Relaxed structures from a DFT study of CH3C(C)CH adsorbed on N-terminated ε-TaN(10-11)

They can include metastable forms and reference structures, such as a clean host or a free molecule. Learned potentials proposed many of the starting structures, and made any amorphous part.

A slab (C4H4N48Ta48), relaxed in rev-vdW-DF2 with the first 56 atoms held:
104
Lattice="10.7408 0 0 0 10.4199 0 0 0 25" pbc="T T F"
N 3.712 1.023 6
N 9.083 3.628 6
N 3.712 6.233 6
N 9.083 8.838 6
Ta 5.541 0 6.553
Ta 0.17 2.605 6.553
Ta 5.541 5.21 6.553
Ta 0.17 7.815 6.553
Ta 2.224 0 6.961
N 7.594 0.559 6.961
Ta 7.594 2.605 6.961
N 2.224 3.164 6.961
Ta 2.224 5.21 6.961
N 7.594 5.769 6.961
Ta 7.594 7.815 6.961
N 2.224 8.374 6.961
Ta 9.648 0 7.369
Ta 4.277 2.605 7.369
Ta 9.648 5.21 7.369
Ta 4.277 7.815 7.369
N 0.735 1.023 7.922
N 6.106 3.628 7.922
N 0.735 6.233 7.922
N 6.106 8.838 7.922
N 5.292 1.023 8.447
N 10.662 3.628 8.447
N 5.292 6.233 8.447
N 10.662 8.838 8.447
Ta 7.12 0 9
Ta 1.75 2.605 9
Ta 7.12 5.21 9
Ta 1.75 7.815 9
Ta 3.803 0 9.408
N 9.174 0.559 9.408
Ta 9.174 2.605 9.408
N 3.803 3.164 9.408
Ta 3.803 5.21 9.408
N 9.174 5.769 9.408
Ta 9.174 7.815 9.408
N 3.803 8.374 9.408
Ta 0.486 0 9.816
Ta 5.857 2.605 9.816
Ta 0.486 5.21 9.816
Ta 5.857 7.815 9.816
N 2.315 1.023 10.369
N 7.685 3.628 10.369
N 2.315 6.233 10.369
N 7.685 8.838 10.369
N 6.872 1.023 10.894
N 1.501 3.628 10.894
N 6.872 6.233 10.894
N 1.501 8.838 10.894
Ta 8.7 0 11.447
Ta 3.33 2.605 11.447
Ta 8.7 5.21 11.447
Ta 3.33 7.815 11.447
N 5.387 3.164 11.839
Ta 0.019 7.803 11.846
N 0.011 0.56 11.861
Ta 0.015 2.599 11.855
Ta 5.384 5.206 11.864
N 0.012 5.762 11.859
N 5.379 8.363 11.874
Ta 5.396 10.408 11.882
Ta 2.07 0.006 12.271
Ta 7.439 2.595 12.266
Ta 2.07 5.228 12.258
Ta 7.436 7.809 12.265
N 3.906 1.028 12.816
N 9.276 3.624 12.803
N 3.89 6.24 12.817
N 9.274 8.832 12.789
N 3.032 3.626 13.251
N 8.419 6.217 13.327
N 8.406 0.98 13.354
N 3.04 8.817 13.364
Ta 10.342 0.029 13.929
Ta 4.962 2.628 13.888
Ta 10.352 5.215 13.943
Ta 4.965 7.794 13.953
N 1.639 0.61 14.342
N 6.983 3.191 14.318
Ta 6.879 5.208 14.264
N 1.628 5.792 14.315
Ta 1.476 7.801 14.267
N 7 8.388 14.319
Ta 6.871 10.384 14.285
Ta 1.567 2.632 14.363
Ta 9.099 2.636 14.607
Ta 9.098 7.844 14.589
Ta 3.685 10.41 14.615
Ta 3.661 5.099 14.669
N 0.005 3.578 15.176
N 5.349 6.105 15.16
N 0.006 8.796 15.155
N 5.388 1.065 15.288
C 3.534 3.128 15.635
C 4.617 1.073 16.479
C 3.674 2.122 16.645
H 4.882 0.394 17.295
H 1.771 2.383 17.637
C 2.815 2.136 17.883
H 2.841 1.177 18.419
H 3.176 2.928 18.559

A slab (C4H4N48Ta48), relaxed in rev-vdW-DF2 with the first 56 atoms held:
104
Lattice="10.7408 0 0 0 10.4199 0 0 0 25" pbc="T T F"
N 3.712 1.023 6
N 9.083 3.628 6
N 3.712 6.233 6
N 9.083 8.838 6
Ta 5.541 0 6.553
Ta 0.17 2.605 6.553
Ta 5.541 5.21 6.553
Ta 0.17 7.815 6.553
Ta 2.224 0 6.961
N 7.594 0.559 6.961
Ta 7.594 2.605 6.961
N 2.224 3.164 6.961
Ta 2.224 5.21 6.961
N 7.594 5.769 6.961
Ta 7.594 7.815 6.961
N 2.224 8.374 6.961
Ta 9.648 0 7.369
Ta 4.277 2.605 7.369
Ta 9.648 5.21 7.369
Ta 4.277 7.815 7.369
N 0.735 1.023 7.922
N 6.106 3.628 7.922
N 0.735 6.233 7.922
N 6.106 8.838 7.922
N 5.292 1.023 8.447
N 10.662 3.628 8.447
N 5.292 6.233 8.447
N 10.662 8.838 8.447
Ta 7.12 0 9
Ta 1.75 2.605 9
Ta 7.12 5.21 9
Ta 1.75 7.815 9
Ta 3.803 0 9.408
N 9.174 0.559 9.408
Ta 9.174 2.605 9.408
N 3.803 3.164 9.408
Ta 3.803 5.21 9.408
N 9.174 5.769 9.408
Ta 9.174 7.815 9.408
N 3.803 8.374 9.408
Ta 0.486 0 9.816
Ta 5.857 2.605 9.816
Ta 0.486 5.21 9.816
Ta 5.857 7.815 9.816
N 2.315 1.023 10.369
N 7.685 3.628 10.369
N 2.315 6.233 10.369
N 7.685 8.838 10.369
N 6.872 1.023 10.894
N 1.501 3.628 10.894
N 6.872 6.233 10.894
N 1.501 8.838 10.894
Ta 8.7 0 11.447
Ta 3.33 2.605 11.447
Ta 8.7 5.21 11.447
Ta 3.33 7.815 11.447
Ta 0.012 2.609 11.849
N 5.386 3.167 11.826
Ta 0.016 7.809 11.841
Ta 5.401 10.398 11.846
N 0.014 0.57 11.858
Ta 5.379 5.209 11.864
N 0.014 5.768 11.855
N 5.383 8.36 11.862
Ta 2.071 0.005 12.268
Ta 7.447 2.602 12.264
Ta 2.07 5.215 12.283
Ta 7.442 7.817 12.259
N 3.933 1.014 12.8
N 9.278 3.633 12.794
N 3.877 6.244 12.81
N 9.277 8.845 12.788
N 3.062 3.575 13.336
N 8.414 6.222 13.335
N 8.402 0.983 13.351
N 3.021 8.79 13.356
Ta 10.349 0.052 13.93
Ta 5.038 2.66 13.883
Ta 10.352 5.241 13.944
Ta 4.982 7.802 13.934
Ta 1.454 7.82 14.249
Ta 6.84 0.013 14.287
N 1.636 0.651 14.312
N 7.033 3.206 14.336
Ta 6.862 5.228 14.257
N 1.595 5.835 14.283
N 7.001 8.42 14.304
Ta 1.534 2.666 14.449
Ta 3.705 0.042 14.59
Ta 9.112 2.647 14.6
Ta 9.091 7.877 14.59
Ta 3.707 5.079 14.669
N 10.682 3.64 15.211
N 5.37 6.163 15.155
N 10.73 8.826 15.157
N 5.463 1.071 15.316
C 4.214 1.687 15.74
C 2.779 3.688 16.066
C 4.13 3.083 16.186
H 2.275 4.026 16.983
H 6.068 3.062 17.185
C 5.059 3.481 17.325
H 5.142 4.572 17.428
H 4.656 3.079 18.27

A slab (C4H4N48Ta48), relaxed in rev-vdW-DF2 with the first 56 atoms held:
104
Lattice="10.7408 0 0 0 10.4199 0 0 0 25" pbc="T T F"
N 3.712 1.023 6
N 9.083 3.628 6
N 3.712 6.233 6
N 9.083 8.838 6
Ta 5.541 0 6.553
Ta 0.17 2.605 6.553
Ta 5.541 5.21 6.553
Ta 0.17 7.815 6.553
Ta 2.224 0 6.961
N 7.594 0.559 6.961
Ta 7.594 2.605 6.961
N 2.224 3.164 6.961
Ta 2.224 5.21 6.961
N 7.594 5.769 6.961
Ta 7.594 7.815 6.961
N 2.224 8.374 6.961
Ta 9.648 0 7.369
Ta 4.277 2.605 7.369
Ta 9.648 5.21 7.369
Ta 4.277 7.815 7.369
N 0.735 1.023 7.922
N 6.106 3.628 7.922
N 0.735 6.233 7.922
N 6.106 8.838 7.922
N 5.292 1.023 8.447
N 10.662 3.628 8.447
N 5.292 6.233 8.447
N 10.662 8.838 8.447
Ta 7.12 0 9
Ta 1.75 2.605 9
Ta 7.12 5.21 9
Ta 1.75 7.815 9
Ta 3.803 0 9.408
N 9.174 0.559 9.408
Ta 9.174 2.605 9.408
N 3.803 3.164 9.408
Ta 3.803 5.21 9.408
N 9.174 5.769 9.408
Ta 9.174 7.815 9.408
N 3.803 8.374 9.408
Ta 0.486 0 9.816
Ta 5.857 2.605 9.816
Ta 0.486 5.21 9.816
Ta 5.857 7.815 9.816
N 2.315 1.023 10.369
N 7.685 3.628 10.369
N 2.315 6.233 10.369
N 7.685 8.838 10.369
N 6.872 1.023 10.894
N 1.501 3.628 10.894
N 6.872 6.233 10.894
N 1.501 8.838 10.894
Ta 8.7 0 11.447
Ta 3.33 2.605 11.447
Ta 8.7 5.21 11.447
Ta 3.33 7.815 11.447
Ta 0.018 2.59 11.849
Ta 5.387 5.205 11.842
N 0.01 0.549 11.853
N 5.387 3.166 11.853
N 0.008 5.763 11.864
Ta 0.012 7.808 11.858
N 5.387 8.37 11.853
Ta 5.389 10.409 11.851
Ta 7.453 2.593 12.252
Ta 2.065 5.208 12.28
Ta 7.45 7.826 12.269
Ta 2.063 10.413 12.263
N 3.894 1.021 12.793
N 9.281 3.621 12.801
N 3.922 6.227 12.806
N 9.263 8.86 12.782
N 3.031 3.599 13.342
N 8.394 6.193 13.296
N 3.053 8.809 13.338
N 8.438 0.995 13.393
Ta 4.97 2.63 13.918
Ta 10.325 5.206 13.938
Ta 5.018 7.8 13.943
Ta 10.362 10.371 13.918
Ta 6.843 0.003 14.248
N 6.957 3.139 14.208
N 1.625 0.563 14.316
Ta 1.465 2.592 14.259
N 1.634 5.808 14.325
Ta 1.494 7.811 14.263
N 6.997 8.426 14.303
Ta 7.058 5.174 14.547
Ta 3.715 0.028 14.589
Ta 3.774 5.241 14.608
Ta 8.995 2.721 14.708
Ta 9.041 7.695 14.7
N 0.018 3.584 15.147
N 10.735 8.742 15.146
N 5.351 0.97 15.155
N 5.4 6.178 15.202
C 8.691 6.161 15.941
C 8.037 3.841 16.378
C 8.143 5.17 16.807
H 7.326 3.225 16.96
H 6.953 6.589 17.933
C 7.509 5.655 18.094
H 6.836 4.898 18.52
H 8.307 5.867 18.823
